Relaxed crystal structures

Sm2Pd2Cd (P4/mbm), relaxed in r2SCAN:
{"group": "P4/mbm", "cell": {"a": 7.743, "c": 3.812}, "sites": [["Sm", "4g", 0.174, 0.674, 0], ["Pd", "4h", 0.3725, 0.8725, 0.5], ["Cd", "2b", 0, 0, 0.5]]}

Sm2Au2CdH2 (P4/mbm), relaxed in r2SCAN:
{"group": "P4/mbm", "cell": {"a": 7.65, "c": 4.351}, "sites": [["Sm", "4g", 0.1762, 0.6762, 0], ["Au", "4h", 0.3642, 0.8642, 0.5], ["Cd", "2b", 0, 0, 0.5], ["H", "4g", 0.3866, 0.8866, 0]]}

Sm2Rh2Cd (P4/mbm), relaxed in r2SCAN:
{"group": "P4/mbm", "cell": {"a": 7.568, "c": 3.803}, "sites": [["Sm", "4g", 0.1659, 0.6659, 0], ["Rh", "4h", 0.3635, 0.8635, 0.5], ["Cd", "2b", 0, 0, 0.5]]}

Sm2Rh2Sn (P4/mbm), relaxed in r2SCAN:
{"group": "P4/mbm", "cell": {"a": 7.463, "c": 3.912}, "sites": [["Sm", "4g", 0.1719, 0.6719, 0], ["Rh", "4h", 0.3665, 0.8665, 0.5], ["Sn", "2b", 0, 0, 0.5]]}

Sm2Rh2Pb (P4/mbm), relaxed in r2SCAN:
{"group": "P4/mbm", "cell": {"a": 7.659, "c": 3.794}, "sites": [["Sm", "4g", 0.1715, 0.6715, 0], ["Rh", "4h", 0.37, 0.87, 0.5], ["Pb", "2b", 0, 0, 0.5]]}

Sm2Pt2Cd (P4/mbm), relaxed in r2SCAN:
{"group": "P4/mbm", "cell": {"a": 7.743, "c": 3.815}, "sites": [["Sm", "4g", 0.1694, 0.6694, 0], ["Pt", "4h", 0.369, 0.869, 0.5], ["Cd", "2b", 0, 0, 0.5]]}

Sm2Rh2CdH2 (P4/mbm), relaxed in r2SCAN:
{"group": "P4/mbm", "cell": {"a": 7.958, "c": 3.669}, "sites": [["Sm", "4g", 0.1693, 0.6693, 0], ["Rh", "4h", 0.3692, 0.8692, 0.5], ["Cd", "2b", 0, 0, 0.5], ["H", "4g", 0.3732, 0.8732, 0]]}

Sm2MgPt2 (P4/mbm), relaxed in r2SCAN:
{"group": "P4/mbm", "cell": {"a": 7.653, "c": 3.919}, "sites": [["Sm", "4g", 0.1664, 0.6664, 0], ["Pt", "4h", 0.3642, 0.8642, 0.5], ["Mg", "2b", 0, 0, 0.5]]}

Sm2Rh2In (P4/mbm), relaxed in r2SCAN:
{"group": "P4/mbm", "cell": {"a": 7.5, "c": 3.895}, "sites": [["Sm", "4g", 0.1715, 0.6715, 0], ["Rh", "4h", 0.368, 0.868, 0.5], ["In", "2b", 0, 0, 0.5]]}

Sm2Ir2Cd (P4/mbm), relaxed in r2SCAN:
{"group": "P4/mbm", "cell": {"a": 7.511, "c": 3.941}, "sites": [["Sm", "4g", 0.1749, 0.6749, 0], ["Ir", "4h", 0.3753, 0.8753, 0.5], ["Cd", "2b", 0, 0, 0.5]]}

Sm2Pt2Cd (P4/mbm), relaxed in PBE:
{"group": "P4/mbm", "cell": {"a": 7.797, "c": 3.839}, "sites": [["Sm", "4g", 0.1696, 0.6696, 0], ["Pt", "4h", 0.3696, 0.8696, 0.5], ["Cd", "2b", 0, 0, 0.5]]}

Sm2Pt2Pb (P4/mbm), relaxed in PBE:
{"group": "P4/mbm", "cell": {"a": 8.005, "c": 3.735}, "sites": [["Sm", "4g", 0.1708, 0.6708, 0], ["Pt", "4h", 0.3741, 0.8741, 0.5], ["Pb", "2b", 0, 0, 0.5]]}

Sm2MgGa2 (P4/mbm), relaxed in PBE:
{"group": "P4/mbm", "cell": {"a": 7.504, "c": 4.399}, "sites": [["Sm", "4g", 0.1737, 0.6737, 0], ["Ga", "4h", 0.3757, 0.8757, 0.5], ["Mg", "2b", 0, 0, 0.5]]}

Sm2Pt2Hg (P4/mbm), relaxed in r2SCAN:
{"group": "P4/mbm", "cell": {"a": 7.782, "c": 3.767}, "sites": [["Sm", "4g", 0.1717, 0.6717, 0], ["Pt", "4h", 0.3718, 0.8718, 0.5], ["Hg", "2b", 0, 0, 0.5]]}

Sm2Pt2Ag (P4/mbm), relaxed in PBE:
{"group": "P4/mbm", "cell": {"a": 7.784, "c": 3.781}, "sites": [["Sm", "4g", 0.1688, 0.6688, 0], ["Pt", "4h", 0.3682, 0.8682, 0.5], ["Ag", "2b", 0, 0, 0.5]]}

Sm2Pt2In (P4/mbm), relaxed in PBE:
{"group": "P4/mbm", "cell": {"a": 7.847, "c": 3.801}, "sites": [["Sm", "4g", 0.1711, 0.6711, 0], ["Pt", "4h", 0.3704, 0.8704, 0.5], ["In", "2b", 0, 0, 0.5]]}

Sm2Pt2Ag (P4/mbm), relaxed in r2SCAN:
{"group": "P4/mbm", "cell": {"a": 7.701, "c": 3.788}, "sites": [["Sm", "4g", 0.1686, 0.6686, 0], ["Pt", "4h", 0.3674, 0.8674, 0.5], ["Ag", "2b", 0, 0, 0.5]]}
